Relaxed structures from a DFT study of interstitial Al in AuAl2 (Fm-3m)

They can include metastable forms and reference structures, such as a clean host or a free molecule. Learned potentials proposed many of the starting structures, and made any amorphous part.

A periodic cell (64 Al and 32 Au atoms), relaxed in r2SCAN:
96
Lattice="0 12.0242 0 0 0 12.0242 12.0242 0 0" pbc="T T T"
Au 0 0 0
Au 6.012 0 0
Au 3.006 3.006 0
Au 9.018 3.006 0
Au 0 6.012 0
Au 6.012 6.012 0
Au 3.006 9.018 0
Au 9.018 9.018 0
Al 1.503 1.503 1.503
Al 4.509 1.503 1.503
Al 7.515 1.503 1.503
Al 10.521 1.503 1.503
Al 1.503 4.509 1.503
Al 4.509 4.509 1.503
Al 7.515 4.509 1.503
Al 10.521 4.509 1.503
Al 1.503 7.515 1.503
Al 4.509 7.515 1.503
Al 7.515 7.515 1.503
Al 10.521 7.515 1.503
Al 1.503 10.521 1.503
Al 4.509 10.521 1.503
Al 7.515 10.521 1.503
Al 10.521 10.521 1.503
Au 3.006 0 3.006
Au 9.018 0 3.006
Au 0 3.006 3.006
Au 6.012 3.006 3.006
Au 3.006 6.012 3.006
Au 9.018 6.012 3.006
Au 0 9.018 3.006
Au 6.012 9.018 3.006
Al 1.503 1.503 4.509
Al 4.509 1.503 4.509
Al 7.515 1.503 4.509
Al 10.521 1.503 4.509
Al 1.503 4.509 4.509
Al 4.509 4.509 4.509
Al 7.515 4.509 4.509
Al 10.521 4.509 4.509
Al 1.503 7.515 4.509
Al 4.509 7.515 4.509
Al 7.515 7.515 4.509
Al 10.521 7.515 4.509
Al 1.503 10.521 4.509
Al 4.509 10.521 4.509
Al 7.515 10.521 4.509
Al 10.521 10.521 4.509
Au 0 0 6.012
Au 6.012 0 6.012
Au 3.006 3.006 6.012
Au 9.018 3.006 6.012
Au 0 6.012 6.012
Au 6.012 6.012 6.012
Au 3.006 9.018 6.012
Au 9.018 9.018 6.012
Al 1.503 1.503 7.515
Al 4.509 1.503 7.515
Al 7.515 1.503 7.515
Al 10.521 1.503 7.515
Al 1.503 4.509 7.515
Al 4.509 4.509 7.515
Al 7.515 4.509 7.515
Al 10.521 4.509 7.515
Al 1.503 7.515 7.515
Al 4.509 7.515 7.515
Al 7.515 7.515 7.515
Al 10.521 7.515 7.515
Al 1.503 10.521 7.515
Al 4.509 10.521 7.515
Al 7.515 10.521 7.515
Al 10.521 10.521 7.515
Au 3.006 0 9.018
Au 9.018 0 9.018
Au 0 3.006 9.018
Au 6.012 3.006 9.018
Au 3.006 6.012 9.018
Au 9.018 6.012 9.018
Au 0 9.018 9.018
Au 6.012 9.018 9.018
Al 1.503 1.503 10.521
Al 4.509 1.503 10.521
Al 7.515 1.503 10.521
Al 10.521 1.503 10.521
Al 1.503 4.509 10.521
Al 4.509 4.509 10.521
Al 7.515 4.509 10.521
Al 10.521 4.509 10.521
Al 1.503 7.515 10.521
Al 4.509 7.515 10.521
Al 7.515 7.515 10.521
Al 10.521 7.515 10.521
Al 1.503 10.521 10.521
Al 4.509 10.521 10.521
Al 7.515 10.521 10.521
Al 10.521 10.521 10.521

A periodic cell (65 Al and 32 Au atoms), relaxed in r2SCAN:
97
Lattice="0 12.0242 0 0 0 12.0242 12.0242 0 0" pbc="T T T"
Au 3.005 3.004 0.029
Au 9.018 3.005 0.006
Au 3.006 9.017 0.005
Au 9.018 9.017 0.004
Al 1.423 1.421 1.422
Al 4.589 1.421 1.422
Al 1.424 4.588 1.423
Al 4.587 4.588 1.423
Al 7.523 1.5 1.502
Al 10.514 1.5 1.501
Al 7.523 4.509 1.501
Al 10.514 4.509 1.501
Al 1.501 7.522 1.501
Al 4.511 7.522 1.501
Al 7.52 7.519 1.51
Al 10.516 7.519 1.51
Al 1.501 10.511 1.501
Al 4.511 10.512 1.501
Al 7.52 10.515 1.509
Al 10.516 10.515 1.51
Au 3.006 0.028 3.006
Au 9.018 0.005 3.006
Au 0.031 3.004 3.006
Al 3.006 3.003 3.007
Au 5.981 3.005 3.006
Au 3.006 5.983 3.006
Au 9.018 6.004 3.006
Au 0.005 9.017 3.006
Au 6.007 9.017 3.006
Al 7.523 1.5 4.511
Al 10.513 1.5 4.511
Al 7.523 4.509 4.511
Al 10.514 4.509 4.511
Al 1.501 7.522 4.511
Al 4.511 7.522 4.511
Al 7.521 7.519 4.502
Al 10.516 7.519 4.502
Al 1.501 10.511 4.511
Al 4.511 10.511 4.511
Al 7.52 10.515 4.502
Al 10.516 10.515 4.503
Al 1.422 1.42 4.59
Al 4.59 1.42 4.59
Al 1.424 4.589 4.589
Al 4.588 4.589 4.589
Au 3.006 3.005 5.982
Au 9.018 3.004 6.006
Au 6.041 6.04 6.04
Au 11.995 6.039 6.041
Au 3.006 9.017 6.007
Au 9.018 9.017 6.008
Au 6.041 11.994 6.041
Au 11.995 11.994 6.041
Al 1.501 1.5 7.523
Al 4.511 1.5 7.523
Al 7.521 1.508 7.52
Al 10.516 1.508 7.52
Al 1.501 4.509 7.523
Al 4.511 4.509 7.523
Al 7.52 4.501 7.52
Al 10.516 4.501 7.52
Al 1.51 7.519 7.52
Al 4.502 7.519 7.52
Al 7.527 7.526 7.527
Al 10.509 7.526 7.527
Al 1.51 10.515 7.52
Al 4.502 10.515 7.52
Al 7.527 10.507 7.528
Al 10.509 10.508 7.527
Au 3.006 0.004 9.018
Au 9.018 0.002 9.018
Au 0.005 3.005 9.018
Au 6.007 3.005 9.018
Au 3.006 6.004 9.018
Au 9.018 6.007 9.018
Au 0.004 9.017 9.018
Au 6.008 9.017 9.018
Al 1.501 1.499 10.513
Al 4.511 1.5 10.513
Al 7.521 1.508 10.516
Al 10.516 1.508 10.516
Al 1.501 4.509 10.513
Al 4.511 4.509 10.513
Al 7.52 4.501 10.516
Al 10.516 4.501 10.516
Al 1.51 7.519 10.516
Al 4.502 7.519 10.516
Al 7.527 7.526 10.509
Al 10.509 7.526 10.509
Al 1.51 10.515 10.516
Al 4.503 10.515 10.516
Al 7.527 10.508 10.509
Al 10.509 10.507 10.509
Au 6.04 6.039 11.996
Au 11.996 6.039 11.996
Au 6.041 11.994 11.995
Au 11.995 11.994 11.995
